Relaxed surfaces of WZn3N4 (P-43m)

Miller indices refer to the conventional cell with roughly a = 4.6 Å. A slab's termination, or an adsorbate's site, needn't be the most stable one. Unless it was free, the lattice is the bulk crystal's, which may come from another functional.

A (111) slab (16 N, 4 W and 12 Zn atoms), relaxed in r2SCAN with the first 12 atoms held:
32
Lattice="6.495 0 0 3.2475 5.6249 0 0 0 25.1952" pbc="T T F"
W 0 0 10.647
Zn 3.248 0 10.647
Zn 1.624 2.812 10.647
Zn 4.871 2.812 10.647
N 0 0 12.522
N 4.964 2.866 12.673
N 8.026 2.866 12.673
N 6.495 5.518 12.673
Zn 1.624 0.937 13.298
Zn 4.871 0.937 13.298
Zn 3.248 3.75 13.298
W 6.495 3.75 13.298
N 1.726 0.996 7.397
N 4.769 0.996 7.397
N 3.248 3.632 7.397
Zn 6.495 1.586 7.982
W 3.248 1.875 7.968
Zn 4.621 4.832 7.982
Zn 8.369 4.832 7.982
N 3.248 1.875 9.889
N 6.495 1.768 10.006
N 4.778 4.741 10.006
N 8.212 4.741 10.006
N 6.495 3.75 15.189
N 1.65 0.952 15.342
N 4.845 0.952 15.342
N 3.248 3.72 15.342
Zn 6.495 1.825 15.718
Zn 4.828 4.712 15.718
Zn 8.162 4.712 15.718
W 3.248 1.875 15.971
N 3.248 1.875 17.667

A (110) slab (16 N, 4 W and 12 Zn atoms), relaxed in r2SCAN:
32
Lattice="4.5927 0 0 0 6.495 0 0 0 27.7301" pbc="T T F"
N 0.88 3.279 7.376
Zn 2.357 2.294 7.658
N 3.527 1.616 8.932
W 0.029 3.241 8.969
N 3.536 4.713 9.02
Zn 4.36 6.408 9.197
N 1.148 3.179 10.513
Zn 2.316 1.573 10.623
Zn 2.308 4.804 10.603
N 1.096 6.446 10.706
N 3.545 1.494 12.233
Zn 0.044 3.218 12.206
N 3.537 4.932 12.251
W 0.031 6.455 12.261
N 1.116 6.461 13.788
Zn 2.328 1.59 13.858
N 1.116 3.213 13.942
Zn 2.328 4.837 13.872
N 3.537 1.685 15.479
W 0.031 3.207 15.469
N 3.545 4.741 15.497
Zn 0.044 6.466 15.524
N 1.096 3.198 17.024
Zn 2.308 1.557 17.127
Zn 2.316 4.821 17.108
N 1.148 6.427 17.217
Zn 4.36 3.161 18.533
N 3.536 1.466 18.71
N 3.527 4.864 18.798
W 0.029 6.489 18.761
Zn 2.357 5.541 20.072
N 0.88 0.032 20.354

A (100) slab (12 N, 3 W and 9 Zn atoms), relaxed in r2SCAN:
24
Lattice="4.5927 0 0 0 4.5927 0 0 0 28.518" pbc="T T F"
Zn 2.296 0 7.943
N 3.578 1.126 8.575
N 1.014 3.466 8.575
W 0 0 9.667
Zn 2.296 2.296 9.663
N 1.091 1.087 10.752
N 3.502 3.506 10.752
Zn 2.296 0 11.968
Zn 0 2.296 11.959
N 3.512 1.084 13.176
N 1.081 3.509 13.176
W 0 0 14.259
Zn 2.296 2.296 14.259
N 1.084 1.081 15.342
N 3.509 3.512 15.342
Zn 2.296 0 16.559
Zn 0 2.296 16.551
N 3.506 1.091 17.766
N 1.087 3.502 17.766
W 0 0 18.851
Zn 2.296 2.296 18.855
N 1.126 1.014 19.943
N 3.466 3.578 19.943
Zn 0 2.296 20.575

A (331) slab (40 N, 10 W and 30 Zn atoms), relaxed in r2SCAN with the first 28 atoms held:
80
Lattice="6.495 0 0 3.2475 14.1556 0 0 0 25.2763" pbc="T T F"
Zn 3.248 2.98 10.779
W 6.495 2.98 10.779
Zn 4.871 10.058 10.779
Zn 8.119 10.058 10.779
N 3.248 13.368 11.464
N 1.531 6.396 11.585
N 4.964 6.396 11.585
N 6.495 13.326 11.645
Zn 1.624 0.373 11.833
Zn 4.871 0.373 11.833
Zn 3.248 7.45 11.833
W 6.495 7.45 11.833
N 6.495 3.683 12.518
N 4.964 10.867 12.638
N 8.026 10.867 12.638
N 3.248 3.64 12.698
Zn 1.624 4.843 12.887
Zn 4.871 4.843 12.887
Zn 3.248 11.92 12.887
W 6.495 11.92 12.887
N 6.495 8.153 13.572
N 1.716 1.181 13.692
N 4.779 1.181 13.692
N 3.248 8.11 13.752
W 3.248 2.235 13.94
Zn 6.495 2.235 13.94
Zn 4.871 9.313 13.94
Zn 8.119 9.313 13.94
N 4.877 3.84 6.986
Zn 6.814 3.923 7.395
N 3.255 9.7 7.578
W 3.314 3.488 7.718
Zn 5.134 10.351 7.802
Zn 7.871 10.351 7.801
N 3.233 1.651 7.981
N 1.713 7.22 8.53
N 4.806 7.239 8.541
N 6.489 0.009 8.551
Zn 6.51 8.158 8.572
Zn 4.902 1.083 8.672
Zn 1.531 1.163 8.67
W 3.256 8.212 8.686
N 3.287 4.381 9.375
N 4.804 11.681 9.407
N 8.191 11.679 9.408
N 6.525 4.343 9.529
Zn 1.651 5.574 9.589
Zn 4.889 5.568 9.558
W 3.249 12.704 9.68
Zn 6.497 12.419 9.882
N 3.248 8.961 10.515
N 1.53 1.933 10.575
N 4.964 1.925 10.555
N 6.496 8.876 10.656
Zn 6.493 6.557 14.628
N 6.495 12.662 14.625
N 3.248 12.626 14.777
N 1.694 5.674 14.853
N 4.799 5.673 14.853
W 3.247 6.73 15.025
Zn 4.822 13.769 15.056
Zn 8.168 13.769 15.056
N 3.247 2.947 15.708
Zn 1.634 3.998 15.829
Zn 4.86 3.997 15.83
N 4.877 10.073 15.844
N 8.112 10.073 15.843
Zn 6.495 11.102 15.795
N 6.495 3.056 15.992
W 3.247 11.176 16.04
N 1.509 0.561 16.832
N 4.986 0.562 16.832
N 3.249 7.376 16.774
Zn 3.247 1.298 16.941
Zn 4.734 8.571 16.941
Zn 8.264 8.575 16.944
W 6.495 1.51 17.101
N 3.247 11.773 17.632
N 6.499 7.698 17.82
N 6.499 6.875 18.61

A (331) slab (40 N, 10 W and 30 Zn atoms), relaxed in r2SCAN with the first 28 atoms held:
80
Lattice="6.495 0 0 3.2475 14.1556 0 0 0 25.2763" pbc="T T F"
Zn 3.248 2.98 10.779
W 6.495 2.98 10.779
Zn 4.871 10.058 10.779
Zn 8.119 10.058 10.779
N 3.248 13.368 11.464
N 1.531 6.396 11.585
N 4.964 6.396 11.585
N 6.495 13.326 11.645
Zn 1.624 0.373 11.833
Zn 4.871 0.373 11.833
Zn 3.248 7.45 11.833
W 6.495 7.45 11.833
N 6.495 3.683 12.518
N 4.964 10.867 12.638
N 8.026 10.867 12.638
N 3.248 3.64 12.698
Zn 1.624 4.843 12.887
Zn 4.871 4.843 12.887
Zn 3.248 11.92 12.887
W 6.495 11.92 12.887
N 6.495 8.153 13.572
N 1.716 1.181 13.692
N 4.779 1.181 13.692
N 3.248 8.11 13.752
W 3.248 2.235 13.94
Zn 6.495 2.235 13.94
Zn 4.871 9.313 13.94
Zn 8.119 9.313 13.94
N 4.874 3.845 6.984
Zn 6.803 3.935 7.41
N 3.255 9.699 7.578
W 3.311 3.493 7.718
Zn 5.134 10.352 7.804
Zn 7.871 10.351 7.803
N 3.231 1.655 7.98
N 6.487 0.009 8.549
N 1.713 7.219 8.527
N 4.806 7.238 8.538
Zn 6.51 8.157 8.573
Zn 4.899 1.082 8.671
Zn 1.532 1.158 8.671
W 3.257 8.211 8.685
N 3.287 4.383 9.375
N 4.803 11.682 9.406
N 8.192 11.678 9.408
N 6.526 4.344 9.526
Zn 1.652 5.578 9.594
Zn 4.888 5.572 9.566
W 3.248 12.704 9.679
Zn 6.497 12.418 9.883
N 3.248 8.96 10.513
N 1.528 1.933 10.573
N 4.965 1.926 10.553
N 6.496 8.875 10.654
Zn 6.493 6.558 14.631
N 6.495 12.662 14.624
N 3.248 12.627 14.776
N 1.695 5.676 14.852
N 4.798 5.675 14.853
W 3.247 6.733 15.028
Zn 4.822 13.771 15.059
Zn 8.168 13.771 15.059
N 3.247 2.947 15.707
Zn 1.635 3.998 15.829
Zn 4.86 3.998 15.829
N 4.876 10.072 15.841
N 8.113 10.072 15.841
Zn 6.495 11.1 15.795
N 6.495 3.058 15.985
W 3.247 11.175 16.038
N 1.511 0.565 16.831
N 4.984 0.565 16.83
N 3.247 7.382 16.775
Zn 3.247 1.302 16.954
Zn 4.731 8.579 16.954
Zn 8.258 8.579 16.953
W 6.495 1.513 17.095
N 3.247 11.769 17.631
N 6.495 7.781 17.893
N 6.495 7.069 18.786
